Relaxed structures from a DFT study of these cases:
- an O vacancy near the interface of amorphous SiO2 on amorphous InGaZnO4
- an O vacancy with added Cl near the interface of amorphous SiO2 on amorphous InGaZnO4

They can include metastable forms and reference structures, such as a clean host or a free molecule. Learned potentials proposed many of the starting structures, and made any amorphous part.

A periodic cell (ClGa20In20O149Si35Zn20, charge +1), relaxed in r2SCAN:
245
Lattice="11 0 0 0 11 0 0 0 26.3236" pbc="T T T"
O 6.887 4.546 -0.001
Si 9.33 10.077 0.13
O 4.772 10.29 0.051
O 7.638 9.963 0.195
O 6.733 1.888 0.412
O 9.781 0.544 0.487
O 1.548 7.481 0.516
Zn 8.846 2.142 0.596
O 4.655 3.747 0.58
Zn 0.449 5.785 0.581
Ga 6.294 0.152 0.735
O 2.173 2.506 0.731
O 2.135 10.432 0.811
In 5.398 5.801 0.911
O 9.54 6.014 0.993
O 6.622 7.481 1.161
O 10.002 9.024 1.201
In 8.612 7.562 1.885
Ga 0.924 8.704 1.907
Zn 3.013 3.871 1.967
In 1.921 0.997 2.192
O 9.053 3.196 2.198
O 1.065 4.72 2.193
O 6.06 10.769 2.5
O 4.303 5.407 2.676
Zn 4.614 9.358 2.686
O 2.715 8.443 2.841
Ga 10.695 3.596 2.857
O 10.985 7.454 3.098
O 0.759 10.251 3.119
O 6.015 2.828 3.156
O 3.523 10.915 3.346
O 0.493 2.024 3.361
O 3.17 2.532 3.449
Zn 7.868 2.441 3.48
O 8.159 8.493 3.697
Ga 5.548 4.493 3.765
Zn 3.665 6.982 3.76
O 7.012 5.607 3.94
Zn 0.821 5.874 3.882
Zn 7.404 10.24 3.857
In 5.051 1.191 4
O 8.569 0.769 4.225
Ga 2.251 9.826 4.165
O 5.144 8.213 4.254
O 10.358 4.496 4.506
In 10.653 0.57 4.606
In 9.956 8.107 4.791
Zn 6.822 7.377 4.889
O 2.407 6.125 4.961
Ga 2.571 2.188 5.166
O 6.189 10.881 5.297
O 1.771 0.539 5.411
O 4.764 4.558 5.434
In 8.374 4.886 5.382
O 7.292 3.064 5.563
O 2.691 8.976 5.711
O 10.69 9.771 5.687
O 4.284 1.882 5.929
O 8.605 6.919 5.909
Zn 5.021 9.301 5.965
O 0.179 6.983 6.156
O 10.089 1.727 6.345
O 1.861 3.523 6.296
Zn 10.848 3.54 6.268
Ga 3.165 4.957 6.286
In 7.889 1.135 6.352
Ga 1.901 7.499 6.522
Ga 5.642 3.442 6.687
O 6.158 7.901 6.932
O 9.449 4.636 7.244
O 8.246 10.227 7.297
In 2.056 10.448 7.257
O 3.094 6.384 7.452
Ga 9.963 6.478 7.484
Zn 10.099 10.047 7.47
O 6.161 1.771 7.64
O 6.596 4.823 7.624
O 4.272 10.142 7.592
Ga 4.509 0.962 7.681
O 4.008 3.871 7.877
Ga 7.47 8.696 7.946
O 2.748 1.247 8.226
Zn 5.49 6.56 8.247
O 1.547 8.594 8.156
Zn 10.364 1.659 8.403
Ga 2.379 3.025 8.411
O 8.475 2.135 8.503
O 0.366 10.988 8.465
Ga 7.958 3.962 8.6
O 8.778 7.484 8.591
O 0.554 3.203 8.788
O 0.376 6.111 8.753
In 2.28 6.974 9.405
Ga 6.782 1.483 9.473
O 4.305 7.691 9.492
O 6.885 9.249 9.625
O 5.004 0.748 9.73
Ga 10.808 4.643 9.682
Zn 4.828 4.077 9.787
In 4.77 9.646 9.79
O 8.968 4.915 9.867
O 6.615 3.314 9.978
Zn 0.902 9.685 10.009
O 3.101 3.069 10.22
O 6.375 6.298 10.181
Ga 8.193 6.593 10.219
O 3.597 5.559 10.555
O 2.82 10.139 10.745
O 10.311 10.501 10.816
In 3.064 1.155 10.926
O 7.606 0.772 10.958
In 8.377 9.783 11.018
O 1.382 8.032 11.064
Ga 4.88 6.775 11.238
O 0.577 5.029 11.321
O 9.726 2.628 11.46
Zn 2.42 4.321 11.527
O 9.056 7.577 11.49
Ga 10.556 1.008 11.875
In 7.702 2.697 11.893
O 1.254 1.703 11.975
O 4.797 8.522 12.02
In 0.151 6.973 12.35
O 5.708 2.637 12.534
Zn 10.64 3.907 12.637
Cl 7.573 5.084 12.698
In 2.709 8.986 12.714
O 7.574 9.501 12.92
O 3.579 1.099 12.984
O 4.527 5.764 13.097
O 9.878 0.086 13.397
O 2.154 6.948 13.414
O 2.426 4.229 13.462
Zn 8.465 7.841 13.486
Ga 5.758 9.195 13.544
Si 5.045 1.518 13.559
O 5.914 0.157 13.656
O 10.295 5.571 13.665
O 10.35 8.42 13.682
O 1.328 10.188 13.709
Zn 7.882 0.224 13.892
Si 3.071 5.699 13.898
In 1.92 2.066 14.004
O 8.203 2.146 14.052
O 10.853 2.7 14.127
Si 10.797 9.915 14.122
In 5.623 4.203 14.172
O 6.598 7.707 14.381
O 4.07 9.242 14.494
O 4.84 2.422 14.869
Si 9.477 2.595 14.989
Si 9.784 5.519 15.206
O 8.642 6.681 15.405
O 9.132 4.082 15.538
O 3.429 5.65 15.484
Si 6.991 6.745 15.641
O 6.366 5.294 15.658
O 10.361 10.07 15.692
O 2.022 2.063 15.989
Si 4.041 9.722 16.067
O 9.732 1.593 16.226
O 0.047 5.768 16.159
O 5.387 10.596 16.264
O 7.89 10.827 16.413
O 2.737 10.574 16.454
Si 9.504 0.049 16.647
Si 3.578 5.158 17.039
O 6.634 7.477 17.033
Si 2.44 1.037 17.134
O 4.394 3.784 17.07
O 4.184 8.491 17.089
Si 6.505 0.215 17.229
O 6.292 1.814 17.365
O 2.083 4.985 17.644
Si 0.571 5.561 17.662
Si 4.949 2.553 17.938
Si 5.244 7.552 17.873
O 3.765 1.453 17.991
O 4.445 6.158 17.973
O 1.255 0.916 18.226
O 9.892 10.789 18.181
O 0.572 7.041 18.319
O 10.577 4.586 18.495
O 6.479 10.568 18.713
Si 10.9 0.725 19.056
O 10.071 2.099 19.28
O 5.726 8.123 19.317
O 5.36 3.105 19.411
O 2.616 8.151 19.624
Si 10.334 3.607 19.762
Si 1.178 7.412 19.756
Si 5.879 9.645 19.898
O 4.359 10.014 20.341
O 3.122 3.988 20.422
O 0.242 0.048 20.472
O 0.184 8.411 20.547
O 1.39 6.048 20.583
O 0.651 3.542 20.682
Si 4.706 3.862 20.666
O 9.112 4.142 20.708
O 5.236 5.387 20.857
Si 3.348 8.878 20.883
Si 1.791 4.579 21.092
O 6.752 9.795 21.243
Si 0.615 9.757 21.355
O 2.193 9.643 21.72
O 4.071 7.708 21.764
O 4.977 3.03 22.024
Si 5.018 6.431 22.073
Si 8.833 3.975 22.293
O 6.499 6.956 22.414
O 7.551 3.041 22.547
O 1.944 4.698 22.69
O 10.84 9.842 22.75
Si 6.763 10.372 22.778
O 6.079 0.837 22.866
O 8.913 8.046 22.873
Si 6.115 2.436 22.997
O 10.171 3.424 23.011
O 8.552 5.412 23.065
O 8.338 10.611 23.123
Si 7.859 6.892 23.239
O 4.383 5.588 23.337
Si 9.446 9.486 23.435
O 6.09 9.365 23.828
Si 2.936 5.063 23.895
O 5.779 2.882 24.524
Si 10.584 3.428 24.581
O 2.356 6.346 24.719
O 0.757 2.346 24.824
O 2.987 3.706 24.801
O 7.567 6.931 24.848
O 9.714 9.429 25.021
O 3.016 0.927 25.128
O 2.839 9.085 25.07
O 10.913 4.92 25.179
O 9.149 3.154 25.332
Si 2.267 2.371 25.431
In 8.709 5.258 25.615
In 6.177 8.462 25.634
Si 2.748 7.575 25.701
Si 3.171 10.474 25.887
Si 5.957 3.207 26.096
O 4.301 7.28 26.186

A periodic cell (ClGa20In20O149Si35Zn20, net moment 1 μB), relaxed in r2SCAN:
245
Lattice="11 0 0 0 11 0 0 0 26.3236" pbc="T T T"
O 4.764 10.305 0.044
Si 9.319 10.079 0.12
O 7.628 9.982 0.181
O 9.78 0.552 0.43
O 6.736 1.899 0.391
O 1.552 7.485 0.506
Zn 8.852 2.148 0.604
O 4.65 3.747 0.57
Zn 0.463 5.787 0.59
Ga 6.284 0.169 0.731
O 2.165 2.511 0.729
O 2.115 10.441 0.806
In 5.407 5.806 0.927
O 9.559 6.023 0.997
O 6.65 7.476 1.153
O 9.998 9.039 1.192
In 8.637 7.558 1.921
Ga 0.922 8.715 1.906
Zn 3.008 3.886 1.978
In 1.909 1.006 2.199
O 9.062 3.234 2.178
O 1.081 4.737 2.193
O 6.062 10.794 2.493
O 4.307 5.409 2.676
Zn 4.633 9.375 2.695
O 2.719 8.453 2.826
Ga 10.71 3.611 2.855
O 10.973 7.469 3.084
O 0.744 10.244 3.143
O 6.022 2.849 3.159
O 0.47 2.019 3.339
O 3.522 10.933 3.327
O 3.159 2.546 3.449
Zn 7.877 2.475 3.466
Zn 3.684 6.997 3.744
O 8.172 8.543 3.694
Ga 5.572 4.519 3.772
O 7.032 5.641 3.899
Zn 0.822 5.908 3.909
Zn 7.415 10.286 3.852
In 5.044 1.217 4.006
Ga 2.264 9.835 4.145
O 8.573 0.817 4.221
O 5.151 8.229 4.253
O 10.391 4.521 4.497
In 10.652 0.6 4.659
In 9.983 8.178 4.791
O 2.442 6.138 4.949
Zn 6.849 7.409 4.876
Ga 2.56 2.218 5.169
In 8.424 4.926 5.341
O 6.188 10.908 5.285
O 1.759 0.569 5.408
O 4.79 4.581 5.442
O 7.305 3.138 5.587
O 2.685 9.016 5.704
O 10.583 9.836 5.786
O 4.26 1.893 5.931
O 8.627 6.94 5.864
Zn 5.044 9.335 5.956
O 0.234 6.995 6.094
In 7.91 1.193 6.343
O 10.096 1.843 6.318
O 1.875 3.56 6.305
Zn 10.867 3.633 6.309
Ga 3.186 4.978 6.284
Ga 1.945 7.519 6.504
Ga 5.662 3.494 6.713
O 6.214 7.949 6.923
In 2.008 10.482 7.248
O 9.45 4.743 7.273
O 3.169 6.428 7.43
Ga 10.013 6.599 7.465
O 8.162 10.485 7.527
O 6.15 1.834 7.629
O 4.261 10.158 7.576
Ga 4.514 0.98 7.668
O 6.558 4.885 7.7
Zn 10.031 9.791 7.652
O 4.008 3.903 7.896
Ga 7.516 8.792 7.917
Zn 5.448 6.603 8.19
O 1.589 8.599 8.158
O 2.754 1.26 8.271
Zn 10.363 1.634 8.322
O 9.213 8.065 8.313
Ga 2.387 3.053 8.427
O 8.497 2.215 8.502
O 0.327 10.97 8.458
Ga 7.974 4.021 8.582
O 0.416 6.121 8.725
O 0.55 3.21 8.778
Ga 6.851 1.474 9.412
In 2.29 6.971 9.395
O 4.334 7.661 9.502
Ga 10.813 4.671 9.646
O 6.856 9.051 9.644
O 5.055 0.727 9.703
In 4.782 9.631 9.728
Zn 4.864 4.129 9.793
O 8.966 4.971 9.864
O 6.643 3.291 10.019
Zn 0.907 9.652 9.961
O 3.131 3.08 10.243
O 6.265 6.128 10.36
O 3.503 5.581 10.591
O 2.831 10.112 10.719
In 3.073 1.134 10.832
Ga 7.995 6.186 10.842
O 10.289 10.368 10.824
O 7.636 0.695 10.912
In 8.356 9.65 10.941
O 1.385 8.031 11.086
O 0.556 4.991 11.311
Ga 4.785 6.764 11.291
O 9.694 2.593 11.49
Zn 2.417 4.283 11.568
O 9.034 7.464 11.588
Ga 10.489 0.941 11.762
O 1.214 1.583 11.908
In 7.662 2.595 11.888
O 4.769 8.506 12.05
In 0.177 6.924 12.345
O 5.686 2.614 12.599
Zn 10.742 3.814 12.646
In 2.699 9.015 12.69
Cl 7.634 4.981 12.821
O 3.576 0.998 12.923
O 7.58 9.452 12.896
O 4.51 5.77 13.141
O 9.888 0.068 13.379
O 2.394 4.268 13.483
O 2.144 7 13.46
Ga 5.752 9.155 13.542
O 5.915 0.105 13.644
Si 5.009 1.442 13.559
Zn 8.528 7.887 13.577
O 10.345 5.513 13.667
O 10.433 8.419 13.692
Zn 7.888 0.185 13.806
O 1.345 10.287 13.797
Si 3.03 5.717 13.912
In 1.781 1.602 13.97
O 8.191 2.089 14.066
O 10.864 2.611 14.143
Si 10.795 9.926 14.138
In 5.423 4.122 14.243
O 6.607 7.704 14.427
O 4.056 9.231 14.508
O 4.775 2.287 14.902
Si 9.475 2.539 14.984
Si 9.81 5.466 15.189
O 8.656 6.63 15.373
O 9.153 4.035 15.527
O 3.426 5.66 15.506
O 6.387 5.22 15.594
Si 7 6.676 15.628
O 10.332 10.053 15.7
O 2.007 1.906 15.931
Si 4.051 9.663 16.087
O 0.049 5.74 16.166
O 9.71 1.564 16.25
O 5.369 10.575 16.284
O 2.735 10.462 16.547
O 7.875 10.784 16.461
Si 9.48 0.023 16.671
O 4.379 3.761 17.028
Si 3.565 5.143 17.049
Si 2.431 0.962 17.139
O 6.678 7.341 17.064
O 4.249 8.411 17.072
Si 6.489 0.194 17.244
O 6.279 1.796 17.368
O 2.077 4.964 17.666
Si 0.56 5.532 17.669
Si 4.928 2.534 17.917
Si 5.285 7.479 17.888
O 3.746 1.437 17.98
O 4.453 6.103 18.008
O 1.253 0.893 18.243
O 9.896 10.753 18.197
O 0.543 7.014 18.322
O 10.572 4.55 18.496
O 6.455 10.558 18.731
Si 10.897 0.698 19.068
O 10.064 2.068 19.287
O 5.755 8.088 19.32
O 5.327 3.105 19.384
O 2.592 8.112 19.619
Si 10.332 3.576 19.767
Si 1.146 7.39 19.758
Si 5.871 9.614 19.903
O 4.341 9.966 20.324
O 3.118 4.013 20.428
O 0.242 0.034 20.489
O 0.162 8.403 20.541
O 1.337 6.028 20.593
O 0.655 3.511 20.68
Si 4.7 3.854 20.658
O 9.109 4.116 20.702
O 5.264 5.365 20.856
Si 3.332 8.835 20.876
Si 1.773 4.568 21.103
O 6.733 9.777 21.249
Si 0.606 9.735 21.364
O 4.058 7.666 21.749
O 2.185 9.603 21.718
O 4.971 3 22
Si 5.021 6.405 22.073
Si 8.825 3.965 22.29
O 6.488 6.954 22.42
O 7.541 3.03 22.537
O 1.927 4.693 22.697
O 8.904 8.04 22.848
O 10.839 9.822 22.759
Si 6.759 10.361 22.783
O 6.075 0.826 22.864
Si 6.107 2.425 22.993
O 10.164 3.418 23.006
O 8.545 5.409 23.028
O 8.339 10.604 23.102
Si 7.857 6.883 23.233
O 4.378 5.554 23.322
Si 9.435 9.471 23.431
O 6.096 9.355 23.833
Si 2.927 5.059 23.899
O 5.763 2.884 24.51
Si 10.579 3.435 24.581
O 2.366 6.358 24.702
O 0.75 2.349 24.816
O 2.978 3.703 24.798
O 7.582 6.925 24.838
O 9.688 9.404 25.014
O 3.002 0.928 25.12
O 2.839 9.091 25.068
O 10.916 4.926 25.17
O 9.144 3.164 25.328
Si 2.256 2.371 25.435
In 8.713 5.263 25.642
In 6.189 8.462 25.65
Si 2.755 7.58 25.7
Si 3.161 10.48 25.892
Si 5.949 3.213 26.085
O 4.308 7.28 26.177
O 6.877 4.554 26.297

A periodic cell (ClGa20In20O149Si35Zn20, charge +1), relaxed in r2SCAN:
245
Lattice="11 0 0 0 11 0 0 0 26.3236" pbc="T T T"
O 4.777 10.279 0.045
Si 9.338 10.073 0.134
O 7.646 9.96 0.196
O 6.737 1.878 0.401
O 9.793 0.536 0.501
O 1.55 7.469 0.514
Zn 8.847 2.129 0.587
O 4.664 3.739 0.575
Zn 0.457 5.772 0.58
Ga 6.293 0.144 0.73
O 2.175 2.498 0.727
O 2.139 10.428 0.806
In 5.402 5.791 0.912
O 9.549 5.994 0.999
O 6.635 7.465 1.152
O 10.004 9.01 1.197
In 8.62 7.545 1.883
Ga 0.915 8.688 1.907
Zn 3.001 3.863 1.967
In 1.904 0.988 2.185
O 9.036 3.185 2.189
O 1.053 4.705 2.195
O 6.043 10.761 2.492
O 4.283 5.398 2.663
Zn 4.593 9.353 2.68
O 2.695 8.434 2.839
Ga 10.677 3.584 2.851
O 5.995 2.814 3.146
O 10.966 7.44 3.094
O 0.743 10.242 3.11
O 3.504 10.905 3.342
O 0.475 2.013 3.358
O 3.148 2.52 3.445
Zn 7.849 2.424 3.466
O 8.145 8.479 3.689
Ga 5.522 4.478 3.754
Zn 3.647 6.972 3.755
Zn 7.381 10.221 3.846
O 6.984 5.597 3.925
Zn 0.797 5.859 3.884
In 5.03 1.18 3.995
O 8.552 0.751 4.21
O 5.123 8.205 4.244
Ga 2.231 9.822 4.164
O 10.328 4.482 4.498
In 10.634 0.553 4.599
In 9.935 8.093 4.787
Zn 6.796 7.368 4.882
O 2.388 6.111 4.952
Ga 2.541 2.177 5.161
O 6.168 10.865 5.286
O 1.746 0.523 5.408
O 4.733 4.538 5.416
In 8.344 4.875 5.363
O 7.271 3.046 5.553
O 2.676 8.962 5.702
O 10.685 9.752 5.68
O 4.255 1.869 5.918
O 8.579 6.906 5.899
Zn 4.985 9.292 5.966
O 0.157 6.951 6.139
In 7.863 1.107 6.331
O 10.062 1.708 6.34
O 1.823 3.513 6.286
Zn 10.814 3.523 6.257
Ga 3.141 4.942 6.283
Ga 1.88 7.483 6.502
Ga 5.61 3.42 6.667
O 6.128 7.891 6.921
O 9.411 4.624 7.232
O 8.238 10.2 7.269
In 2.021 10.427 7.261
O 3.085 6.381 7.438
Ga 9.938 6.465 7.474
Zn 10.089 9.997 7.467
O 6.127 1.736 7.612
O 6.556 4.81 7.598
O 4.233 10.131 7.593
Ga 4.459 0.95 7.677
O 3.963 3.844 7.85
Ga 7.441 8.685 7.932
O 1.491 8.57 8.123
O 2.695 1.239 8.202
Zn 5.435 6.585 8.258
Zn 10.329 1.635 8.392
Ga 2.329 3.013 8.408
O 8.441 2.134 8.496
Ga 7.937 3.963 8.542
O 0.32 10.958 8.488
O 8.745 7.465 8.58
O 0.338 6.092 8.749
O 0.504 3.189 8.797
Ga 6.731 1.458 9.425
In 2.244 6.982 9.386
O 4.265 7.715 9.499
O 6.867 9.275 9.598
O 4.951 0.756 9.724
Zn 4.764 4.107 9.737
Ga 10.775 4.64 9.697
In 4.744 9.656 9.841
O 6.535 3.304 9.926
O 8.918 4.875 9.873
Zn 0.869 9.702 10.053
O 3.051 3.065 10.211
O 6.341 6.309 10.177
Ga 8.161 6.579 10.213
O 3.546 5.557 10.464
O 2.761 10.168 10.767
O 7.57 0.791 10.92
O 10.295 10.525 10.888
In 3.011 1.173 10.953
In 8.355 9.8 10.985
O 1.356 8.029 11.053
O 0.528 5.019 11.346
Ga 4.833 6.775 11.256
Zn 2.407 4.362 11.513
O 9.048 7.559 11.469
O 9.667 2.618 11.561
In 7.635 2.784 11.72
Ga 10.545 1.021 11.948
O 1.223 1.757 12.031
O 4.792 8.631 11.961
In 0.169 6.977 12.388
O 5.835 2.63 12.712
Zn 10.553 3.943 12.672
In 2.705 8.972 12.733
Cl 7.554 5.05 12.765
O 7.594 9.517 12.89
O 3.576 1.201 12.999
O 4.531 6.004 12.957
O 2.519 4.287 13.435
O 2.134 6.969 13.442
Zn 8.456 7.836 13.426
O 9.85 0.147 13.49
Ga 5.765 9.179 13.502
O 5.908 0.111 13.608
Si 5.056 1.484 13.59
O 10.272 5.593 13.712
O 10.314 8.443 13.681
O 1.298 10.182 13.682
Si 3.196 5.764 13.845
Zn 7.863 0.253 13.865
In 1.947 2.226 14.015
Si 10.783 9.924 14.145
O 10.832 2.754 14.186
O 8.127 2.2 14.332
O 6.635 7.696 14.332
O 4.097 9.237 14.502
In 6.424 3.609 14.724
O 4.955 2.215 15.014
Si 9.529 2.617 15.128
Si 9.794 5.559 15.259
O 3.505 5.725 15.444
O 8.649 6.701 15.468
O 9.126 4.117 15.639
Si 6.996 6.772 15.625
O 6.373 5.316 15.701
O 10.392 10.064 15.729
O 2.053 2.155 16
Si 4.07 9.754 16.062
O 0.079 5.781 16.178
O 9.831 1.598 16.33
O 5.445 10.583 16.281
O 2.784 10.657 16.393
O 7.94 10.859 16.473
Si 9.555 0.04 16.703
O 4.481 3.815 17.034
Si 3.647 5.193 16.971
O 6.592 7.555 16.973
Si 2.472 1.093 17.112
O 4.143 8.551 17.128
Si 6.538 0.233 17.253
O 6.336 1.849 17.366
O 2.155 4.986 17.591
Si 0.646 5.557 17.664
Si 4.976 2.584 17.94
Si 5.232 7.602 17.861
O 3.792 1.494 17.99
O 4.478 6.186 17.951
O 1.291 0.934 18.203
O 9.952 10.761 18.231
O 0.636 7.033 18.329
O 10.662 4.568 18.498
O 6.481 10.627 18.75
Si 10.962 0.727 19.072
O 10.116 2.091 19.295
O 5.75 8.156 19.301
O 5.391 3.134 19.408
O 2.657 8.14 19.661
Si 10.387 3.601 19.769
Si 1.212 7.415 19.774
Si 5.896 9.665 19.913
O 3.153 4.024 20.41
O 4.38 10.019 20.379
O 0.342 0.069 20.486
O 0.217 8.431 20.544
O 1.389 6.051 20.612
O 0.694 3.53 20.701
Si 4.732 3.88 20.668
O 9.155 4.147 20.697
O 5.277 5.395 20.876
Si 3.381 8.871 20.921
Si 1.82 4.584 21.103
O 6.78 9.793 21.252
Si 0.656 9.764 21.37
O 4.107 7.704 21.797
O 2.224 9.621 21.766
O 4.988 3.028 22.017
Si 5.054 6.429 22.099
Si 8.857 3.98 22.28
O 6.531 6.963 22.433
O 7.563 3.058 22.525
O 1.984 4.69 22.697
O 10.857 9.863 22.749
Si 6.784 10.376 22.785
O 6.103 0.844 22.859
O 8.945 8.055 22.873
Si 6.134 2.442 22.987
O 10.185 3.414 23.005
O 8.587 5.417 23.051
O 8.358 10.619 23.132
Si 7.899 6.895 23.243
O 4.419 5.579 23.359
Si 9.469 9.496 23.438
O 6.107 9.374 23.837
Si 2.967 5.054 23.908
O 5.799 2.888 24.514
Si 10.596 3.418 24.576
O 2.376 6.334 24.725
O 0.771 2.337 24.815
O 3.006 3.693 24.806
O 7.608 6.932 24.851
O 9.736 9.436 25.023
O 3.026 0.919 25.123
O 2.842 9.076 25.069
O 10.923 4.909 25.177
O 9.159 3.141 25.324
Si 2.278 2.361 25.428
In 8.721 5.244 25.619
In 6.192 8.452 25.633
Si 2.756 7.568 25.705
Si 3.176 10.465 25.884
Si 5.967 3.202 26.09
O 4.309 7.279 26.193
O 6.896 4.541 26.32

A periodic cell (ClGa20In20O149Si35Zn20, charge +1), relaxed in r2SCAN:
245
Lattice="11 0 0 0 11 0 0 0 26.3236" pbc="T T T"
Si 9.327 10.091 0.126
O 4.762 10.296 0.069
O 7.634 9.976 0.201
O 6.734 1.899 0.407
O 9.779 0.56 0.468
O 1.561 7.483 0.518
Zn 8.851 2.158 0.602
O 4.657 3.753 0.58
Zn 0.457 5.793 0.592
Ga 6.289 0.166 0.738
O 2.173 2.509 0.741
O 2.112 10.428 0.821
In 5.411 5.805 0.919
O 9.549 6.032 0.996
O 6.634 7.488 1.163
O 10.012 9.044 1.192
In 8.627 7.581 1.889
Ga 0.936 8.727 1.896
Zn 3.018 3.884 1.977
In 1.909 1.005 2.204
O 9.071 3.233 2.189
O 1.082 4.737 2.199
O 6.063 10.794 2.505
O 4.321 5.413 2.681
Zn 4.635 9.38 2.697
O 2.744 8.459 2.832
Ga 10.716 3.611 2.864
O 10.998 7.477 3.084
O 6.026 2.842 3.177
O 0.752 10.246 3.152
O 3.523 10.939 3.341
O 0.485 2.024 3.36
Zn 7.881 2.471 3.459
O 3.168 2.553 3.459
O 8.176 8.545 3.678
Ga 5.571 4.513 3.779
Zn 3.694 6.997 3.751
O 7.032 5.631 3.911
Zn 0.833 5.91 3.899
Zn 7.421 10.287 3.856
In 5.047 1.213 4.017
O 8.574 0.822 4.23
Ga 2.269 9.832 4.151
O 5.162 8.232 4.272
O 10.393 4.523 4.505
In 10.655 0.603 4.665
In 9.985 8.174 4.773
O 2.446 6.136 4.947
Zn 6.858 7.408 4.87
Ga 2.562 2.214 5.173
In 8.428 4.926 5.346
O 6.198 10.907 5.296
O 1.757 0.569 5.423
O 4.791 4.581 5.45
O 7.305 3.146 5.601
O 2.676 9.014 5.711
O 8.622 6.943 5.847
O 10.556 9.836 5.774
O 4.262 1.888 5.938
Zn 5.057 9.329 5.974
O 0.225 7 6.09
In 7.913 1.204 6.348
O 10.096 1.849 6.322
O 1.88 3.557 6.311
Zn 10.871 3.638 6.319
Ga 3.186 4.983 6.287
Ga 1.931 7.519 6.508
Ga 5.663 3.502 6.724
O 6.23 7.955 6.954
O 9.451 4.753 7.272
In 2.019 10.481 7.257
O 3.121 6.417 7.439
Ga 10.013 6.606 7.465
O 8.173 10.506 7.536
O 6.151 1.841 7.636
Zn 10.041 9.795 7.646
O 4.265 10.158 7.581
Ga 4.518 0.98 7.675
O 6.566 4.89 7.71
O 4.011 3.9 7.898
Ga 7.525 8.82 7.932
O 1.578 8.607 8.162
O 2.756 1.26 8.273
Zn 10.359 1.635 8.328
Zn 5.539 6.616 8.27
O 9.217 8.076 8.3
Ga 2.383 3.052 8.414
O 8.498 2.225 8.507
O 0.33 10.977 8.454
Ga 7.973 4.024 8.597
O 0.411 6.133 8.727
O 0.548 3.221 8.764
Ga 6.848 1.484 9.42
In 2.296 6.978 9.394
O 4.336 7.666 9.501
Ga 10.815 4.68 9.643
O 5.051 0.728 9.702
O 6.865 9.074 9.656
In 4.786 9.633 9.748
Zn 4.85 4.107 9.8
O 8.97 4.985 9.86
O 6.636 3.3 10.026
Zn 0.894 9.652 9.966
O 3.114 3.08 10.235
O 6.281 6.169 10.345
O 3.517 5.575 10.581
O 2.826 10.114 10.713
In 3.056 1.135 10.827
O 10.28 10.383 10.818
O 7.626 0.701 10.911
Ga 8.006 6.183 10.864
In 8.351 9.665 10.98
O 1.388 8.032 11.081
O 0.558 4.996 11.307
Ga 4.788 6.76 11.305
O 9.682 2.597 11.487
Zn 2.417 4.288 11.566
O 9.035 7.479 11.588
Ga 10.48 0.948 11.777
O 1.208 1.588 11.904
In 7.654 2.581 11.918
O 4.773 8.516 12.041
In 0.183 6.932 12.35
O 5.674 2.623 12.609
Zn 10.729 3.823 12.641
In 2.704 9.029 12.695
Cl 7.629 4.984 12.81
O 3.57 0.989 12.906
O 7.588 9.458 12.929
O 4.518 5.778 13.125
O 9.877 0.066 13.38
O 2.405 4.279 13.476
O 2.154 7.012 13.451
Ga 5.751 9.156 13.549
O 5.913 0.108 13.632
Si 4.997 1.438 13.552
Zn 8.534 7.886 13.593
O 10.346 5.522 13.661
O 10.441 8.424 13.689
O 1.343 10.296 13.784
Zn 7.879 0.176 13.897
Si 3.039 5.729 13.903
In 1.782 1.605 13.972
O 8.188 2.09 14.075
O 10.86 2.613 14.127
Si 10.795 9.931 14.137
In 5.391 4.114 14.277
O 6.589 7.69 14.415
O 4.051 9.236 14.5
O 4.741 2.27 14.898
Si 9.479 2.548 14.984
Si 9.812 5.477 15.188
O 8.652 6.639 15.357
O 9.157 4.045 15.519
O 3.449 5.658 15.491
O 6.406 5.207 15.582
Si 6.993 6.673 15.62
O 10.337 10.06 15.699
O 1.99 1.914 15.93
Si 4.048 9.668 16.085
O 9.722 1.573 16.247
O 0.046 5.755 16.166
O 5.376 10.57 16.27
O 7.876 10.805 16.421
O 2.735 10.475 16.534
Si 9.485 0.034 16.668
O 4.387 3.765 17.013
Si 3.567 5.145 17.044
Si 2.422 0.97 17.138
O 6.67 7.339 17.053
O 4.244 8.414 17.066
Si 6.49 0.198 17.232
O 6.272 1.797 17.359
O 2.076 4.962 17.645
Si 0.562 5.539 17.67
Si 4.925 2.539 17.915
Si 5.282 7.483 17.884
O 3.737 1.449 17.975
O 4.45 6.106 18.003
O 1.24 0.89 18.236
O 9.877 10.765 18.198
O 0.557 7.018 18.324
O 10.574 4.556 18.496
O 6.474 10.553 18.715
Si 10.887 0.705 19.07
O 10.058 2.078 19.288
O 5.76 8.093 19.312
O 5.327 3.115 19.379
O 2.604 8.113 19.622
Si 10.332 3.586 19.77
Si 1.158 7.392 19.763
Si 5.88 9.619 19.895
O 4.35 9.976 20.31
O 3.119 4.008 20.432
O 0.233 0.037 20.488
O 0.173 8.405 20.544
O 1.348 6.029 20.597
O 0.656 3.513 20.681
Si 4.703 3.861 20.657
O 9.115 4.133 20.712
O 5.257 5.376 20.855
Si 3.341 8.848 20.873
Si 1.776 4.567 21.105
O 6.736 9.784 21.245
Si 0.613 9.742 21.362
O 2.194 9.622 21.71
O 4.069 7.685 21.755
O 4.984 3.012 22.002
Si 5.021 6.415 22.073
Si 8.834 3.974 22.299
O 6.493 6.953 22.425
O 7.552 3.037 22.549
O 1.929 4.687 22.702
O 10.849 9.824 22.761
Si 6.764 10.369 22.778
O 6.081 0.834 22.868
O 8.909 8.044 22.865
Si 6.115 2.432 22.994
O 10.175 3.427 23.015
O 8.551 5.413 23.058
O 8.345 10.61 23.098
Si 7.859 6.89 23.242
O 4.377 5.564 23.325
Si 9.443 9.482 23.431
O 6.1 9.367 23.836
Si 2.931 5.056 23.9
O 5.771 2.887 24.516
Si 10.585 3.435 24.587
O 2.365 6.349 24.715
O 0.753 2.348 24.833
O 2.984 3.701 24.807
O 7.575 6.934 24.85
O 9.696 9.432 25.017
O 3.006 0.924 25.142
O 2.842 9.087 25.078
O 10.918 4.925 25.186
O 9.146 3.165 25.331
Si 2.262 2.371 25.443
In 8.716 5.266 25.628
In 6.185 8.466 25.643
Si 2.758 7.573 25.703
Si 3.161 10.472 25.903
Si 5.955 3.214 26.089
O 4.313 7.277 26.18
O 6.886 4.553 26.312
